Relaxed surfaces of N9B9Li2Se16Mg2Sn6Na2 (P-6m2)

Miller indices refer to the conventional cell with roughly a = 7.5 Å, c = 17.6 Å. A slab's termination, or an adsorbate's site, needn't be the most stable one. Unless it was free, the lattice is the bulk crystal's, which may come from another functional.

A (11-22) slab (36 B, 8 Li, 8 Mg, 36 N, 8 Na, 64 Se and 24 Sn atoms), relaxed in r2SCAN+rVV10 with the first 73 atoms held:
184
Lattice="13.1069 0 0 0 19.0584 0 0 0 28.4846" pbc="T T F"
Na 6.553 3.52 11.81
Na 10.922 3.52 11.81
N 0 13.049 11.81
B 1.453 13.049 11.81
N 4.369 13.049 11.81
B 5.82 13.049 11.81
N 8.738 13.049 11.81
B 10.221 13.049 11.81
Se 1.089 9.057 12.137
Se 7.642 9.052 12.149
Sn 3.271 18.502 12.096
Sn 9.824 18.494 12.115
Se 2.184 5.377 12.613
Se 8.738 5.423 12.633
Se 5.461 0.866 12.723
Se 12.015 0.866 12.723
Li 8.738 15.192 12.737
N 2.186 12.549 12.966
N 6.551 12.548 12.967
B 7.996 12.539 12.989
N 10.924 12.548 12.969
B 12.38 12.549 12.965
B 3.644 12.55 12.963
Se 4.369 16.304 13.218
Se 10.93 16.292 13.213
Sn 0.012 6.849 13.25
Mg 6.553 6.865 13.257
Mg 0 17.731 13.835
Sn 6.565 17.747 13.842
Se 4.376 8.304 13.879
Se 10.922 8.292 13.874
N 4.37 12.048 14.123
B 5.827 12.046 14.127
N 8.739 12.047 14.127
B 10.197 12.046 14.129
N 13.105 12.048 14.125
B 1.443 12.057 14.103
Se 5.461 4.672 14.369
Se 12.015 4.672 14.369
Li 2.184 9.403 14.355
Se 2.184 0.115 14.459
Se 8.738 0.16 14.479
Se 1.089 15.544 14.944
Sn 3.271 6.102 14.977
Sn 9.824 6.094 14.996
Se 7.642 15.539 14.955
Na 0 2.018 15.282
Na 4.369 2.018 15.282
N 2.184 11.547 15.282
B 3.668 11.547 15.282
N 6.553 11.547 15.282
B 8.007 11.547 15.282
N 10.922 11.547 15.282
B 12.373 11.547 15.282
Se 1.089 7.55 15.621
Se 7.642 7.555 15.61
Sn 3.271 16.992 15.588
Sn 9.824 17 15.569
Se 2.184 3.92 16.106
Se 8.738 3.875 16.086
Li 2.184 13.69 16.21
Se 5.461 18.422 16.196
Se 12.015 18.422 16.196
N 4.37 11.045 16.442
B 5.827 11.047 16.438
N 8.739 11.047 16.438
B 10.197 11.048 16.436
N 13.105 11.046 16.44
B 1.443 11.037 16.461
Sn 6.565 5.347 16.723
Mg 0 5.363 16.73
Se 4.376 14.79 16.686
Se 10.922 14.801 16.69
Se 2.207 10.654 6.636
Se 2.816 3.069 6.848
Se 8.283 1.384 6.972
Li 2.115 13.035 7.049
Se 5.549 7.858 7.248
Se 12.047 8.869 7.184
Se 0.88 18.796 7.836
Se 7.259 3.27 7.903
Na 0.686 4.555 8.048
Sn 3.496 9.121 8.03
Na 4.403 5.151 8.138
N 10.89 14.518 8.286
N 6.521 14.645 8.344
Sn 9.933 9.213 8.373
N 2.18 14.662 8.351
Sn 2.974 1.192 8.474
Se 7.809 10.625 8.456
B 12.128 14.403 8.643
B 7.769 14.48 8.66
B 3.438 14.576 8.742
Sn 9.985 1.176 8.891
Li 2.047 16.877 8.887
Se 2.075 7.165 9
Se 8.794 6.957 9.084
Se 11.998 2.635 9.238
Se 4.37 18.1 9.233
Se 5.559 2.513 9.354
N 0.021 14.028 9.512
B 1.463 14.101 9.52
B 5.861 14.139 9.497
N 8.751 14.066 9.53
B 10.209 14.06 9.455
N 4.396 14.143 9.586
Se 10.874 17.909 9.59
Sn 6.595 8.423 9.672
Mg 12.965 8.432 9.662
Sn 0.042 0.293 10.297
Se 4.4 9.932 10.326
Mg 6.427 0.201 10.406
Se 10.967 9.93 10.64
B 12.369 13.53 10.691
N 2.183 13.564 10.662
B 3.634 13.569 10.718
N 6.552 13.56 10.664
B 7.992 13.555 10.674
N 10.921 13.55 10.651
Se 12.024 6.242 10.807
Se 5.441 6.265 10.787
Li 8.664 10.897 10.823
Se 2.202 1.821 10.917
Se 8.625 1.636 11.004
Se 1.08 17.078 11.35
Se 7.607 17.071 11.376
Sn 3.261 7.61 11.549
Sn 9.833 7.575 11.574
Se 4.399 6.762 17.335
Se 10.931 6.72 17.371
Mg 6.535 16.248 17.396
Sn 0.007 16.286 17.354
N 2.19 10.569 17.586
B 3.644 10.573 17.608
N 6.555 10.565 17.584
B 7.997 10.566 17.573
N 10.927 10.57 17.584
B 12.383 10.555 17.599
Se 5.376 3.105 17.817
Se 11.895 3.076 17.788
Li 8.784 7.832 17.809
Se 8.73 17.592 18.042
Se 2.167 17.679 18.073
Se 1.126 14 18.499
Na 6.684 0.634 18.606
Sn 9.756 4.452 18.664
B 1.449 10.106 18.731
B 5.807 10.118 18.729
B 10.211 10.084 18.718
Se 7.498 14.039 18.675
Sn 3.316 4.544 18.791
N 4.365 10.131 18.773
N 8.733 10.081 18.754
N 13.105 10.085 18.753
Na 10.732 0.592 18.876
Se 1.203 6.174 19.023
Sn 9.813 15.346 19.001
Sn 3.426 15.513 18.995
Se 7.698 6.068 19.146
Se 5.419 17.113 19.733
Se 8.581 2.392 19.848
Li 8.745 12.182 19.789
Se 12.004 16.899 19.789
Se 1.925 2.484 19.945
Sn 0.013 4.085 19.86
N 6.559 9.65 19.912
N 10.939 9.617 19.895
N 2.195 9.667 19.911
Mg 6.514 3.93 20.041
B 8.005 9.593 19.99
B 12.408 9.604 19.97
B 3.652 9.661 19.989
Mg 12.689 14.546 20.364
B 1.216 9.299 20.805
B 5.568 9.308 20.815
B 9.968 9.287 20.807
Se 10.478 13.577 20.842
Se 4.04 13.818 20.774
Se 4.528 5.156 20.946
Se 11.067 4.978 20.97
Sn 6.408 15.018 21.084
N 4.328 9.235 21.169
N 8.717 9.217 21.156
N 13.076 9.19 21.151

A (11-22) slab (36 B, 8 Li, 8 Mg, 36 N, 8 Na, 64 Se and 24 Sn atoms), relaxed in r2SCAN+rVV10 with the first 73 atoms held:
184
Lattice="13.1069 0 0 0 19.0584 0 0 0 28.4846" pbc="T T F"
Na 6.553 3.52 11.81
Na 10.922 3.52 11.81
N 0 13.049 11.81
B 1.453 13.049 11.81
N 4.369 13.049 11.81
B 5.82 13.049 11.81
N 8.738 13.049 11.81
B 10.221 13.049 11.81
Se 1.089 9.057 12.137
Se 7.642 9.052 12.149
Sn 3.271 18.502 12.096
Sn 9.824 18.494 12.115
Se 2.184 5.377 12.613
Se 8.738 5.423 12.633
Se 5.461 0.866 12.723
Se 12.015 0.866 12.723
Li 8.738 15.192 12.737
N 2.186 12.549 12.966
N 6.551 12.548 12.967
B 7.996 12.539 12.989
N 10.924 12.548 12.969
B 12.38 12.549 12.965
B 3.644 12.55 12.963
Se 4.369 16.304 13.218
Se 10.93 16.292 13.213
Sn 0.012 6.849 13.25
Mg 6.553 6.865 13.257
Mg 0 17.731 13.835
Sn 6.565 17.747 13.842
Se 4.376 8.304 13.879
Se 10.922 8.292 13.874
N 4.37 12.048 14.123
B 5.827 12.046 14.127
N 8.739 12.047 14.127
B 10.197 12.046 14.129
N 13.105 12.048 14.125
B 1.443 12.057 14.103
Se 5.461 4.672 14.369
Se 12.015 4.672 14.369
Li 2.184 9.403 14.355
Se 2.184 0.115 14.459
Se 8.738 0.16 14.479
Se 1.089 15.544 14.944
Sn 3.271 6.102 14.977
Sn 9.824 6.094 14.996
Se 7.642 15.539 14.955
Na 0 2.018 15.282
Na 4.369 2.018 15.282
N 2.184 11.547 15.282
B 3.668 11.547 15.282
N 6.553 11.547 15.282
B 8.007 11.547 15.282
N 10.922 11.547 15.282
B 12.373 11.547 15.282
Se 1.089 7.55 15.621
Se 7.642 7.555 15.61
Sn 3.271 16.992 15.588
Sn 9.824 17 15.569
Se 2.184 3.92 16.106
Se 8.738 3.875 16.086
Li 2.184 13.69 16.21
Se 5.461 18.422 16.196
Se 12.015 18.422 16.196
N 4.37 11.045 16.442
B 5.827 11.047 16.438
N 8.739 11.047 16.438
B 10.197 11.048 16.436
N 13.105 11.046 16.44
B 1.443 11.037 16.461
Sn 6.565 5.347 16.723
Mg 0 5.363 16.73
Se 4.376 14.79 16.686
Se 10.922 14.801 16.69
Se 2.213 10.635 6.619
Se 2.864 3.033 6.804
Se 8.304 1.436 6.972
Li 2.107 13.013 7.042
Se 5.549 7.845 7.241
Se 12.048 8.88 7.182
Se 0.877 18.772 7.811
Se 7.316 3.311 7.964
Na 0.731 4.505 8.015
Sn 3.493 9.104 8.022
Na 4.431 5.128 8.123
N 10.891 14.508 8.282
N 2.18 14.642 8.342
N 6.521 14.632 8.339
Sn 2.974 1.159 8.431
Sn 9.932 9.215 8.369
Se 7.808 10.626 8.45
B 12.128 14.391 8.637
B 7.769 14.469 8.655
B 3.439 14.558 8.732
Sn 10.008 1.172 8.88
Li 2.063 16.874 8.883
Se 2.072 7.15 8.999
Se 8.799 6.956 9.082
Se 12.018 2.633 9.242
Se 4.4 18.105 9.157
Se 5.573 2.536 9.356
N 0.022 14.016 9.507
B 1.464 14.089 9.515
B 5.861 14.131 9.494
N 8.751 14.061 9.528
B 10.209 14.054 9.452
N 4.396 14.134 9.582
Se 10.875 17.9 9.612
Sn 6.593 8.419 9.666
Mg 12.964 8.425 9.657
Sn 0.062 0.285 10.286
Se 4.39 9.928 10.318
Mg 6.415 0.216 10.392
Se 10.967 9.929 10.639
N 10.921 13.549 10.651
B 12.369 13.526 10.689
N 2.183 13.559 10.66
B 3.634 13.564 10.716
N 6.552 13.559 10.664
B 7.992 13.553 10.673
Se 12.02 6.241 10.81
Se 5.439 6.261 10.79
Li 8.662 10.892 10.817
Se 2.23 1.829 10.866
Se 8.643 1.619 11
Se 1.079 17.058 11.344
Se 7.621 17.077 11.378
Sn 3.262 7.61 11.544
Sn 9.831 7.578 11.571
Se 4.399 6.76 17.339
Se 10.927 6.716 17.377
Mg 6.535 16.245 17.4
Sn 0.011 16.291 17.36
N 2.19 10.572 17.587
B 3.644 10.577 17.609
N 6.555 10.567 17.585
B 7.997 10.568 17.574
N 10.928 10.571 17.585
B 12.383 10.559 17.6
Se 5.376 3.102 17.818
Se 11.9 3.074 17.792
Li 8.78 7.834 17.812
Se 8.736 17.583 18.052
Se 2.187 17.682 18.065
Se 1.126 13.991 18.508
Na 6.672 0.623 18.622
Sn 9.756 4.451 18.661
B 1.449 10.117 18.735
B 5.807 10.126 18.732
B 10.211 10.089 18.72
Se 7.509 14.034 18.674
Sn 3.314 4.547 18.778
N -0.001 10.095 18.757
N 4.365 10.14 18.776
N 8.734 10.084 18.755
Na 10.735 0.589 18.876
Se 1.202 6.177 19.024
Sn 9.82 15.34 19
Sn 3.423 15.501 19.001
Se 7.694 6.067 19.148
Se 5.417 17.1 19.741
Se 8.579 2.388 19.842
Li 8.744 12.179 19.805
Se 11.997 16.897 19.799
Sn 0.013 4.089 19.863
N 10.94 9.631 19.901
N 2.195 9.687 19.919
N 6.559 9.665 19.917
Se 1.93 2.493 19.954
Mg 6.514 3.927 20.039
B 8.005 9.606 19.995
B 12.409 9.623 19.977
B 3.653 9.68 19.996
Mg 12.69 14.545 20.369
B 1.216 9.327 20.816
B 5.568 9.331 20.824
B 9.968 9.308 20.814
Se 10.476 13.583 20.85
Se 4.056 13.792 20.766
Se 4.522 5.146 20.947
Se 11.062 4.974 20.971
Sn 6.413 15.003 21.084
N 8.717 9.242 21.165
N 13.076 9.22 21.162
N 4.328 9.261 21.179

A (11-21) slab (27 B, 6 Li, 6 Mg, 27 N, 6 Na, 48 Se and 18 Sn atoms), relaxed in r2SCAN+rVV10 with the first 48 atoms held:
138
Lattice="13.1069 0 0 6.5535 17.8962 0 0 0 25.9144" pbc="T T F"
Na 6.553 7.748 11.108
Na 10.922 7.748 11.108
Se 15.291 9.726 11.536
Se 8.738 9.775 11.546
N 8.739 16.563 11.726
B 10.197 16.562 11.729
N 13.105 16.563 11.724
B 14.55 16.568 11.702
N 17.477 16.563 11.723
B 18.934 16.562 11.727
Se 7.642 2.255 11.849
Se 1.089 2.253 11.861
Mg 6.553 11.311 11.879
Sn 13.119 11.294 11.875
Sn 3.271 3.805 12.18
Sn 9.824 3.801 12.2
Se 10.922 12.83 12.207
Se 17.483 12.842 12.21
Se 5.461 5.322 12.519
Se 12.015 5.322 12.519
Li 15.291 14.014 12.463
N 6.553 16.296 12.957
B 8.007 16.296 12.957
N 10.922 16.296 12.957
B 12.373 16.296 12.957
N 15.291 16.296 12.957
B 16.775 16.296 12.957
Se 5.461 9.375 13.396
Se 12.015 9.375 13.396
Li 8.738 0.683 13.451
Se 4.369 1.866 13.707
Se 10.93 1.854 13.704
Sn 9.824 10.891 13.734
Sn 16.378 10.896 13.714
Sn 6.565 3.403 14.039
Mg 13.107 3.386 14.036
Se 7.642 12.444 14.053
Se 14.196 12.441 14.065
N 8.739 16.03 14.188
B 10.197 16.031 14.185
N 13.105 16.03 14.19
B 14.55 16.025 14.213
N 17.477 16.029 14.192
B 18.934 16.03 14.187
Se 2.184 4.922 14.368
Se 8.738 4.97 14.378
Na 4.369 6.948 14.806
Na 13.107 6.948 14.806
Li 9.665 12.738 6.604
Se 8.462 10.818 7.52
Se 7.876 3.625 7.592
Se 15.211 10.709 7.739
Se 1.234 3.238 7.968
N 6.522 17.196 7.967
N 15.255 17.191 7.961
N 10.879 17.342 7.989
Se 5.078 6.096 8.2
Se 17.676 13.537 8.23
Se 11.108 13.566 8.304
B 16.5 17.136 8.322
B 7.76 17.22 8.341
B 12.127 17.236 8.343
Mg 13.134 12.001 8.378
Se 11.905 6.014 8.571
Sn 6.534 12.046 8.572
Sn 9.821 4.584 8.694
Sn 3.268 4.527 8.75
Na 3.118 8.273 8.781
B 14.572 17.023 9.198
B 18.938 16.991 9.209
B 10.219 17.092 9.226
N 13.112 17.043 9.279
N 17.484 16.993 9.271
N 8.745 17.198 9.313
Li 2.188 1.512 9.607
Se 5.368 10.083 9.743
Se 11.952 10.109 9.667
Sn 16.328 11.785 9.826
Mg 6.615 4.244 9.893
Sn 9.917 11.788 9.877
Se 4.478 2.627 10.01
Se 10.948 2.598 9.988
Sn 13.064 4.214 10.258
Se 7.784 13.292 10.411
Se 14.216 13.324 10.352
N 6.544 16.807 10.494
B 7.988 16.832 10.547
N 10.915 16.82 10.497
B 12.363 16.801 10.521
N 15.285 16.804 10.489
B 16.737 16.787 10.516
Se 8.669 5.766 10.705
Se 15.189 5.832 10.68
Se 8.646 8.838 15.242
Se 15.217 8.943 15.245
N 6.544 15.783 15.42
B 7.988 15.758 15.367
N 10.915 15.774 15.417
B 12.363 15.793 15.394
N 15.285 15.791 15.426
B 16.737 15.806 15.398
Se 1.217 1.38 15.486
Se 7.679 1.395 15.563
Sn 6.552 10.478 15.642
Se 4.424 12.071 15.937
Se 11.024 12.068 15.893
Sn 3.324 2.905 16.03
Sn 9.779 2.961 16.123
Se 5.404 4.593 16.238
Se 11.905 4.621 16.187
Mg 13.169 10.437 16.176
Li 8.751 13.174 16.321
N 8.745 15.392 16.601
N 13.112 15.555 16.636
N 17.484 15.597 16.642
B 10.219 15.502 16.688
B 5.831 15.598 16.705
B 14.572 15.574 16.717
Na 7.866 6.367 16.967
Sn 9.859 10.14 17.172
Sn 16.42 10.083 17.234
Sn 13.074 2.656 17.309
Se 5.408 8.64 17.308
Mg 6.582 2.678 17.545
Se 4.544 1.134 17.582
B 7.76 15.37 17.573
B 12.126 15.363 17.572
B 16.5 15.456 17.592
Se 11.11 1.175 17.697
Se 11.73 8.676 17.728
Se 7.806 11.426 17.941
N 10.879 15.259 17.927
N 6.522 15.394 17.947
N 15.255 15.405 17.954
Se 8.638 3.971 18.24
Se 1.922 3.876 18.349
Se 14.547 11.047 18.436
Li 3.096 1.946 19.289

A (10-12) slab (18 B, 4 Li, 4 Mg, 18 N, 4 Na, 32 Se and 12 Sn atoms), relaxed in r2SCAN+rVV10 with the first 48 atoms held:
92
Lattice="7.5673 0 0 0 21.8575 0 0 0 29.0206" pbc="T T F"
Sn 0 0.174 11.853
Mg 3.784 0.152 11.852
N 1.259 15.308 12.288
N 3.784 15.308 12.289
N 6.308 15.308 12.288
Se 3.784 19.45 12.654
Se 0 19.456 12.668
B 0 14.869 12.874
B 2.499 14.863 12.883
B 5.068 14.863 12.883
Se 0 5.998 13.503
Se 3.784 6.038 13.533
Sn 1.881 7.933 13.595
Sn 5.686 7.933 13.595
Se 1.892 0.755 13.668
Se 5.675 0.755 13.668
Se 0 9.864 13.661
Se 3.784 9.85 13.659
Li 3.784 17.177 13.69
Na 3.784 3.069 14.037
N 0 13.998 14.037
N 2.522 13.997 14.039
N 5.045 13.997 14.039
Sn 1.902 20.055 14.489
Sn 5.665 20.055 14.489
B 1.259 13.562 14.619
B 3.784 13.558 14.625
B 6.309 13.562 14.619
Se 1.886 17.479 15.285
Se 5.682 17.479 15.285
Na 0 1.759 15.786
N 1.263 12.689 15.785
N 3.784 12.688 15.786
N 6.304 12.689 15.785
Li 0 9.509 16.133
Se 1.892 4.073 16.155
Se 5.675 4.073 16.155
Sn 0 5.979 16.203
Mg 3.784 5.986 16.223
Se 1.898 7.893 16.292
Se 5.669 7.893 16.292
B 0 12.267 16.347
Se 0 20.648 16.29
Se 3.784 20.687 16.32
B 2.527 12.253 16.366
B 5.04 12.253 16.366
Mg 0 18.08 17.096
Sn 3.784 18.101 17.097
Se 0 2.018 7.458
Se 3.784 2.326 7.472
Li 0 21.429 8.243
Sn 1.938 2.057 9.263
Sn 5.629 2.057 9.263
Se 1.891 21.41 9.985
Se 5.676 21.41 9.985
Se 0 2.814 11.035
Se 3.784 2.821 11.061
N 0 11.361 17.5
N 2.527 11.429 17.555
N 5.041 11.429 17.555
B 1.276 10.996 18.106
B 3.784 10.969 18.093
B 6.291 10.996 18.106
Se 3.784 1.536 18.596
Se 0 1.384 18.68
Se 1.9 17.884 18.868
Se 5.667 17.884 18.868
Sn 1.816 3.276 18.978
Sn 5.751 3.276 18.978
N 3.784 9.929 19.112
N 1.275 10.047 19.198
N 6.292 10.047 19.198
Se 3.784 5.377 19.275
B 2.514 9.338 19.458
B 5.053 9.338 19.458
Na 0 20.115 19.547
B 0 9.509 19.591
Se 0 5.68 19.711
B 3.784 7.246 19.805
N 2.495 7.928 19.908
N 5.072 7.928 19.908
B 1.162 7.379 20.005
B 6.406 7.379 20.005
N 0 8.211 20.196
Na 3.784 19.123 20.683
Sn 3.784 0.962 21.259
Mg 0 1.06 21.428
Se 1.928 2.935 21.739
Se 5.64 2.935 21.739
Se 1.889 21.159 21.678
Se 5.679 21.159 21.678
Li 3.784 4.5 21.754

A (11-20) slab (27 B, 6 Li, 6 Mg, 27 N, 6 Na, 48 Se and 18 Sn atoms), relaxed in r2SCAN+rVV10 with the first 46 atoms held:
138
Lattice="13.1069 0 0 0 17.4917 0 0 0 24.9146" pbc="T T F"
B 1.443 0 11.222
N 4.37 0 11.2
B 5.827 0 11.196
N 8.739 0 11.197
B 10.197 0 11.194
N 13.105 0 11.199
Se 1.089 3.534 11.835
Se 7.642 3.534 11.823
Sn 3.271 5.119 11.819
Sn 9.824 5.119 11.839
Se 5.461 6.672 11.829
Se 12.015 6.672 11.829
Se 5.461 10.819 11.829
Se 12.015 10.819 11.829
Sn 3.271 12.373 11.819
Sn 9.824 12.373 11.839
Se 1.089 13.958 11.835
Se 7.642 13.958 11.823
B 7.996 0 12.436
N 2.186 0 12.462
B 3.644 0 12.465
N 6.551 0 12.46
N 10.924 0 12.458
B 12.38 0 12.462
N 0 0 13.721
B 1.453 0 13.721
N 4.369 0 13.721
B 5.82 0 13.721
N 8.738 0 13.721
B 10.221 0 13.721
Li 8.738 2.335 13.721
Se 4.369 3.546 13.721
Se 10.93 3.534 13.721
Mg 0 5.101 13.721
Sn 6.565 5.119 13.721
Se 2.184 6.672 13.721
Se 8.738 6.722 13.721
Na 0 8.746 13.721
Na 4.369 8.746 13.721
Se 2.184 10.819 13.721
Se 8.738 10.769 13.721
Mg 0 12.391 13.721
Sn 6.565 12.373 13.721
Se 4.369 13.946 13.721
Se 10.93 13.958 13.721
Li 8.738 15.156 13.721
N 2.159 0 7.383
N 6.516 0 7.386
N 10.88 0 7.383
Se 7.939 3.805 7.451
Se 5.198 6.452 7.488
Se 5.198 11.039 7.488
Se 7.939 13.687 7.451
B 3.408 0 7.741
B 7.766 0 7.741
B 12.122 0 7.74
Se 1.236 3.735 7.823
Se 11.885 6.503 7.811
Se 11.885 10.989 7.811
Se 1.236 13.757 7.823
Sn 3.295 5.146 8.308
Sn 9.808 5.121 8.295
Sn 3.295 12.346 8.308
Sn 9.808 12.371 8.295
B 1.452 0 8.611
B 5.851 0 8.638
B 10.197 0 8.638
N 0.004 0 8.704
N 4.381 0 8.708
N 8.744 0 8.709
Mg 6.603 5.073 9.439
Na 4.807 8.746 9.363
Mg 6.603 12.419 9.439
Na 10.93 8.746 9.698
Li 2.143 2.416 9.802
Sn 13.067 5.141 9.844
Sn 13.067 12.35 9.844
Li 2.143 15.076 9.802
N 2.175 0 9.942
N 6.547 0 9.946
N 10.915 0 9.943
Se 4.455 3.488 9.932
Se 4.455 14.003 9.932
B 3.651 0 9.973
B 7.997 0 9.967
B 12.356 0 9.974
Se 10.997 3.467 9.957
Se 8.649 6.715 9.976
Se 2.116 6.793 9.952
Se 2.116 10.699 9.952
Se 8.649 10.777 9.976
Se 10.997 14.025 9.957
B 3.635 0 14.932
B 12.369 0 14.943
N 2.182 0 14.978
N 6.552 0 14.974
B 7.99 0 14.964
N 10.92 0 14.981
Se 1.163 3.405 15.598
Se 11.885 6.774 15.574
Se 11.885 10.718 15.574
Se 1.163 14.087 15.598
Se 7.684 3.458 15.667
Se 5.403 6.699 15.652
Se 5.403 10.793 15.652
Se 7.684 14.033 15.667
Sn 3.296 5.067 15.794
Sn 9.769 5.101 15.81
Sn 3.296 12.425 15.794
Sn 9.769 12.391 15.81
Na 7.545 8.746 15.974
N 0.017 0 16.22
B 1.461 0 16.244
N 4.398 0 16.191
N 8.75 0 16.214
B 5.858 0 16.277
B 10.209 0 16.286
B 3.45 0 17.149
Sn 13.099 5.129 17.129
Sn 13.099 12.363 17.129
B 7.767 0 17.179
B 12.123 0 17.167
Mg 6.52 5.076 17.326
Mg 6.52 12.416 17.326
N 2.187 0 17.531
N 6.521 0 17.537
N 10.884 0 17.541
Se 4.462 3.553 17.604
Na 10.572 8.746 17.567
Se 4.462 13.938 17.604
Li 2.319 2.306 17.726
Se 8.602 6.57 17.653
Se 8.602 10.922 17.653
Li 2.319 15.185 17.726
Se 11.124 3.77 17.809
Se 1.993 6.452 17.789
Se 1.993 11.04 17.789
Se 11.124 13.721 17.809

A (21-32) slab (45 B, 10 Li, 10 Mg, 45 N, 10 Na, 80 Se and 30 Sn atoms), relaxed in r2SCAN+rVV10 with the first 87 atoms held:
230
Lattice="19.0584 0 0 6.0093 19.0981 0 0 0 26.5786" pbc="T T F"
Sn 4.698 3.028 11.197
Mg 7.686 12.574 11.184
N 19.058 5.997 11.382
N 21.062 12.361 11.381
N 23.064 18.728 11.384
Se 4.757 8.998 11.554
B 20.561 11.017 11.643
Se 7.75 18.555 11.556
B 18.548 4.63 11.652
B 22.562 17.386 11.652
Se 11.432 5.398 11.947
Se 14.391 14.961 11.934
Se 5.373 0.558 12.009
Li 2.143 5.322 12.019
Sn 13.614 6.965 11.963
Se 15.815 8.521 12.014
Se 8.377 10.107 12.009
Sn 16.61 16.5 11.976
Se 18.808 18.069 12.005
N 17.556 1.972 12.177
N 19.56 8.34 12.177
Na 11.032 11.521 12.177
N 21.563 14.706 12.176
B 17.056 0.633 12.441
Sn 5.445 6.52 12.382
B 21.071 13.369 12.417
Sn 8.458 16.083 12.369
B 19.058 7.015 12.461
Se 2.49 2.957 12.744
Se 5.499 12.515 12.736
N 18.056 4.312 12.973
Na 9.529 7.496 12.971
N 20.06 10.678 12.97
N 22.063 17.045 12.971
Se 12.183 8.91 13.139
Li 18.417 13.695 13.129
Se 15.188 18.459 13.139
Sn 11.356 0.933 13.174
Se 13.564 2.481 13.194
B 17.556 2.969 13.234
Se 6.17 4.056 13.214
B 19.558 9.337 13.239
Mg 14.377 10.468 13.17
Se 16.564 12.022 13.201
Se 9.129 13.619 13.201
B 21.564 15.709 13.235
Mg 3.179 0.499 13.567
Sn 6.2 10.051 13.58
N 16.555 0.287 13.764
N 18.557 6.654 13.768
N 20.561 13.02 13.766
Se 3.243 6.48 13.939
Se 6.259 16.021 13.938
B 18.055 5.311 14.036
B 20.051 11.654 14.035
B 22.063 18.041 14.026
Se 9.884 2.887 14.317
Se 12.934 12.421 14.331
Sn 15.116 13.988 14.346
Sn 12.103 4.425 14.359
Se 14.301 5.994 14.388
Se 6.875 7.582 14.392
Li 22.704 12.346 14.402
Se 17.317 15.545 14.397
Se 9.88 17.131 14.392
N 17.056 2.631 14.56
N 19.058 8.995 14.56
N 21.062 15.363 14.56
Na 12.534 18.544 14.56
B 16.564 1.294 14.8
Sn 3.951 4.008 14.752
B 18.559 7.656 14.824
Sn 6.947 13.543 14.765
B 20.561 14.038 14.845
Se 0.992 0.44 15.119
Se 3.992 9.981 15.127
N 17.556 4.97 15.355
N 19.558 11.336 15.357
Na 11.032 14.519 15.355
N 21.562 17.701 15.353
Li 13.91 1.62 15.513
Se 10.681 6.384 15.522
Se 13.686 15.933 15.522
Sn 12.858 7.956 15.557
Se 15.066 9.504 15.577
Mg 15.879 17.492 15.553
Se 18.066 19.045 15.585
Li 23.032 15.07 6.451
Sn 7.819 11.48 7.167
N 18.55 0.67 7.365
Sn 5.442 1.927 7.435
N 22.575 13.439 7.371
N 20.986 6.903 7.526
Se 6.141 8.062 7.597
Se 18.983 17.298 7.724
Se 8.461 8.805 7.769
Se 8.597 17.314 7.753
B 24.038 18.743 7.942
Se 12.465 4.379 7.961
B 20.316 5.922 8.025
Se 16.078 7.584 7.961
B 22.113 12.375 7.968
N 19.022 3.025 8.238
Na 12.8 12.596 8.153
Se 15.168 14.086 8.221
N 23.064 15.746 8.204
B 18.566 1.717 8.393
N 21.439 9.275 8.378
Se 12.106 18.628 8.421
B 20.905 7.989 8.496
B 22.586 14.449 8.487
Mg 17.134 15.768 8.527
Sn 14.084 6.095 8.615
Se 9.849 12.755 8.724
Mg 6.181 5.745 8.953
N 21.592 11.703 9.042
Sn 9.091 15.195 8.995
Se 3.271 2.006 9.112
N 19.617 5.323 9.061
N 23.628 18.037 9.065
B 19.062 3.958 9.243
Se 6.176 11.503 9.213
B 23.035 16.681 9.238
Se 6.883 3.289 9.325
B 21.213 10.284 9.29
Na 13.488 16.195 9.285
Se 17.175 11.018 9.368
Li 6.59 17.46 9.415
Se 14.487 1.391 9.478
Sn 18.481 18.974 9.543
Na 9.861 4.481 9.621
Se 12.785 8.133 9.571
Sn 15.194 9.473 9.696
Se 15.859 17.635 9.696
N 18.057 1.326 9.798
N 20.169 7.667 9.833
N 22.07 14.054 9.822
Sn 9.961 18.647 9.919
Sn 6.894 9.114 10.035
B 17.551 0.014 10.095
B 19.637 6.359 10.082
B 21.573 12.728 10.087
Se 4.01 5.523 10.316
Li 17.035 6.729 10.33
Se 6.949 14.984 10.376
Na 8.053 0.683 10.54
Mg 13.067 3.266 10.524
Se 10.83 1.851 10.562
N 18.55 3.663 10.606
N 20.602 10.021 10.619
Se 13.644 11.459 10.639
Sn 15.892 13.022 10.555
N 22.55 16.395 10.601
Se 18.077 14.547 10.713
B 18.054 2.314 10.845
Se 15.102 5.062 10.771
Se 7.722 6.681 10.754
Se 10.732 16.052 10.779
B 20.113 8.682 10.859
B 22.063 15.061 10.851
Se 4.743 1.581 15.604
B 17.15 3.596 15.626
B 19.093 9.976 15.614
Se 7.727 11.124 15.604
B 21.082 16.359 15.571
N 16.001 0.978 16.129
Se 1.657 3.849 16.183
N 18.108 7.288 16.151
Mg 4.562 7.594 16.202
N 20.091 13.661 16.157
Sn 7.471 17.175 16.164
Se 4.703 13.407 16.335
B 21.594 18.725 16.342
B 17.729 5.906 16.4
B 19.66 12.298 16.396
Se 8.372 0.333 16.824
Se 5.266 5.126 16.821
Se 11.368 9.892 16.765
Sn 10.547 2.014 16.913
Se 12.79 3.459 16.872
Sn 13.599 11.472 16.854
Se 15.81 12.977 16.875
Se 8.223 14.692 16.894
N 20.576 15.976 16.928
N 16.924 3.165 16.987
N 18.714 9.597 16.978
Sn 2.601 1.476 17.055
Sn 5.58 10.906 17.142
B 18.202 8.254 17.229
B 16.255 1.934 17.275
B 20.152 14.602 17.282
Na 8.306 6.898 17.389
Se 24.284 17.245 17.592
B 20.676 17.081 17.661
N 17.612 5.395 17.801
N 19.38 11.852 17.79
Se 16.749 16.254 17.843
N 21.012 18.369 17.766
Na 6.533 2.652 17.906
Se 13.748 6.812 17.881
Sn 14.321 15.013 17.876
Se 9.174 3.94 18.023
B 17.653 3.907 18.01
Mg 11.311 5.422 17.98
Sn 2.995 4.921 18.138
Se 6.054 8.576 18.07
B 19.026 10.478 18.065
Se 12.279 13.426 18.081
Mg 5.878 14.866 18.116
Se 2.365 7.31 18.234
Li 15.672 8.66 18.257
Se 8.69 18.362 18.281
B 15.276 0.406 18.508
B 17.665 6.553 18.48
B 19.577 13 18.517
N 15.781 1.575 18.592
N 17.735 7.872 18.58
N 19.86 14.263 18.627
Li 19.122 0.333 18.793
Sn 15.478 18.215 18.833
Sn 12.28 8.672 18.901
Se 3.533 2.73 19.291
Se 18.851 3.098 19.261
Se 11.15 0.884 19.354
Se 14.092 10.378 19.4
Li 19.434 8.533 19.479
Se 10.453 7.236 19.742
Se 5.683 11.55 19.675
Se 13.624 16.739 19.76
Se 5.134 13.719 20.242
